Relaxed surfaces of CdZn4Te5 (I-4)

Miller indices refer to the conventional cell with roughly a = 9.8 Å, c = 6.2 Å. A slab's termination, or an adsorbate's site, needn't be the most stable one. Unless it was free, the lattice is the bulk crystal's, which may come from another functional.

A (120) slab (5 Cd, 25 Te and 20 Zn atoms), relaxed in r2SCAN:
50
Lattice="6.2074 0 0 0 21.904 0 0 0 23.343" pbc="T T F"
Te 4.526 0.045 6.987
Te 4.762 12.994 7.093
Te 4.8 17.667 7.125
Te 4.684 4.386 7.18
Te 4.644 8.729 7.168
Zn 3.439 2.223 7.838
Cd 3.46 15.337 7.785
Zn 3.455 19.755 7.826
Zn 3.443 6.55 7.869
Zn 3.448 10.909 7.861
Cd 6.034 0.001 9.369
Zn 6.077 4.383 9.413
Te 1.355 6.588 9.395
Zn 6.08 8.797 9.372
Zn 6.048 13.098 9.389
Zn 6.052 17.534 9.436
Te 1.498 2.283 9.535
Te 1.437 10.949 9.491
Te 1.505 19.626 9.52
Te 1.319 15.318 9.55
Zn 3.006 10.947 11.63
Te 4.483 13.158 11.569
Zn 2.975 15.356 11.625
Zn 3.006 2.195 11.713
Te 4.669 4.276 11.691
Cd 3.014 6.571 11.671
Te 4.669 8.866 11.652
Te 4.549 17.523 11.671
Zn 2.975 19.691 11.718
Te 4.483 21.888 11.774
Te 1.498 10.859 13.808
Te 1.505 15.421 13.823
Te 1.319 19.729 13.793
Te 1.437 2.193 13.852
Te 1.355 6.555 13.948
Zn 6.077 8.759 13.93
Zn 6.052 17.513 13.907
Zn 6.048 0.045 13.954
Zn 6.08 4.346 13.971
Cd 6.034 13.142 13.974
Zn 3.448 2.233 15.482
Zn 3.443 6.593 15.474
Zn 3.439 10.919 15.505
Zn 3.455 15.291 15.517
Cd 3.46 19.71 15.558
Te 4.762 0.149 16.25
Te 4.644 4.413 16.175
Te 4.684 8.756 16.163
Te 4.8 17.38 16.218
Te 4.526 13.097 16.356

A (312) slab (5 Cd, 25 Te and 20 Zn atoms), relaxed in r2SCAN with the first 10 atoms held:
50
Lattice="7.5902 0 0 2.5137 17.8961 0 0 0 23.3844" pbc="T T F"
Te 6.376 4.505 11.575
Zn 1.278 3.612 11.689
Zn 6.343 7.151 11.719
Te 3.805 7.92 11.687
Cd 3.783 10.741 11.698
Te 8.713 11.681 11.72
Zn 8.815 14.328 11.673
Te 6.309 15.215 11.698
Zn 6.285 17.873 11.711
Te 1.314 0.962 11.809
Te 1.301 0.882 6.993
Te 6.256 4.227 7.122
Te 3.529 8.041 7.156
Te 8.729 11.578 7.183
Te 6.244 15.18 7.215
Cd 5.956 6.887 7.815
Zn 0.967 3.294 7.853
Zn 3.39 10.519 7.867
Zn 8.469 14.047 7.891
Zn 5.973 17.67 7.862
Cd 0.082 0.055 9.397
Zn 5.074 3.61 9.393
Zn 2.541 7.178 9.439
Zn 7.625 10.778 9.436
Te 5.121 11.676 9.4
Zn 5.114 14.337 9.443
Te 2.555 4.498 9.515
Te 2.564 15.121 9.525
Te 4.988 0.953 9.575
Te 7.653 8.128 9.623
Te 2.584 15.265 13.763
Te 5.093 0.797 13.872
Te 2.442 4.542 13.869
Zn 2.542 7.193 13.94
Te 7.611 8.078 13.852
Zn 0.051 0.02 13.983
Cd 5.122 3.628 13.993
Zn 7.609 10.746 13.99
Te 5.128 11.712 13.992
Zn 5.088 14.391 13.961
Zn 6.01 6.916 15.522
Zn 3.468 10.449 15.516
Zn 5.895 17.672 15.518
Zn 0.873 3.362 15.55
Cd 8.465 14.058 15.585
Te 1.147 0.876 16.221
Te 3.731 7.962 16.16
Te 8.779 11.393 16.26
Te 6.045 15.213 16.273
Te 6.312 4.506 16.396

A (100) slab (3 Cd, 15 Te and 12 Zn atoms), relaxed in r2SCAN:
30
Lattice="6.2074 0 0 0 9.7958 0 0 0 30.1249" pbc="T T F"
Te 4.577 6.158 8.03
Zn 6.185 4.371 8.523
Te 1.624 2.639 9.044
Zn 5.766 7.709 9.754
Te 4.574 0.133 10.074
Cd 3.087 4.81 10.142
Zn 0.079 1.846 11.115
Te 1.542 6.943 11.225
Zn 3.211 8.92 12.071
Te 4.822 3.856 12.175
Te 1.684 1.039 13.049
Zn 0.046 5.87 13.154
Te 4.597 7.743 14.023
Zn 3.164 2.98 14.069
Cd 0.017 0 15.062
Te 1.609 4.898 15.062
Te 4.597 2.053 16.102
Zn 3.164 6.816 16.056
Zn 0.046 3.926 16.971
Te 1.684 8.756 17.076
Te 4.822 5.939 17.95
Zn 3.211 0.876 18.054
Te 1.542 2.853 18.9
Zn 0.079 7.95 19.01
Cd 3.087 4.986 19.983
Te 4.574 9.663 20.051
Zn 5.766 2.086 20.371
Te 1.624 7.157 21.081
Zn 6.185 5.425 21.602
Te 4.577 3.638 22.095

A (130) slab (8 Cd, 40 Te and 32 Zn atoms), relaxed in r2SCAN with the first 28 atoms held:
80
Lattice="12.4149 0 0 3.1037 15.4885 0 0 0 26.7708" pbc="T T F"
Te 4.75 5.364 11.454
Te 10.958 5.364 11.454
Zn 3.107 7.427 11.703
Zn 9.314 7.427 11.703
Te 4.561 9.629 11.95
Te 10.768 9.629 11.95
Zn 3.101 11.807 12.351
Zn 9.308 11.807 12.351
Te 4.656 13.94 12.668
Te 10.863 13.94 12.668
Zn 6.204 0.584 12.985
Zn 12.412 0.584 12.985
Te 1.457 2.762 13.385
Te 7.665 2.762 13.385
Zn 6.21 4.963 13.633
Zn 12.418 4.963 13.633
Te 1.646 7.027 13.881
Te 7.854 7.027 13.881
Cd 6.207 9.293 14.217
Cd 12.415 9.293 14.217
Te 7.854 11.559 14.552
Te 14.061 11.559 14.552
Zn 6.21 13.623 14.801
Zn 12.418 13.623 14.801
Te 4.561 0.336 15.048
Te 10.768 0.336 15.048
Zn 3.101 2.514 15.449
Zn 9.308 2.514 15.449
Te 10.794 5.764 6.9
Te 11.114 10.131 7.515
Te 4.939 10.187 7.491
Zn 9.913 7.864 7.888
Te 4.959 14.712 8.17
Te 11.093 14.714 8.204
Zn 3.126 8.82 8.418
Te 1.545 3.441 8.621
Te 7.794 3.405 8.621
Cd 9.794 12.307 8.556
Cd 3.567 12.404 8.573
Zn 12.054 5.191 9
Zn 0.479 1.181 9.133
Zn 6.635 1.182 9.208
Te 7.798 7.756 9.541
Zn 6.677 5.398 9.725
Te 13.823 7.586 9.669
Zn 12.34 9.836 9.809
Zn 6.195 9.865 9.857
Te 13.846 12.029 10.293
Te 7.641 12.055 10.302
Zn 6.17 14.279 10.471
Zn 12.374 14.274 10.452
Te 10.936 0.836 10.805
Te 4.677 0.871 10.855
Cd 9.258 3.142 11.036
Cd 2.953 3.175 11.007
Te 4.632 4.687 15.724
Te 10.872 4.671 15.744
Zn 9.279 6.754 16.14
Zn 3.05 6.8 16.155
Te 10.769 8.944 16.469
Te 4.557 9.004 16.47
Zn 9.334 11.151 16.731
Cd 6.684 0.24 16.838
Zn 3.053 11.23 16.782
Te 4.557 13.458 16.888
Te 10.974 13.21 17.017
Zn 6.661 4.436 17.303
Zn 12.919 4.481 17.355
Cd 12.071 0.498 17.638
Te 1.797 2.314 17.743
Te 8.071 2.361 17.814
Zn 6.65 8.66 17.946
Zn 12.883 8.802 17.971
Zn 6.215 12.17 18.14
Te 7.87 6.463 18.35
Te 1.657 6.552 18.36
Zn 13.023 13.155 18.737
Te 7.954 10.683 19.005
Te 14.119 10.815 18.982
Te 13.854 15.203 19.865
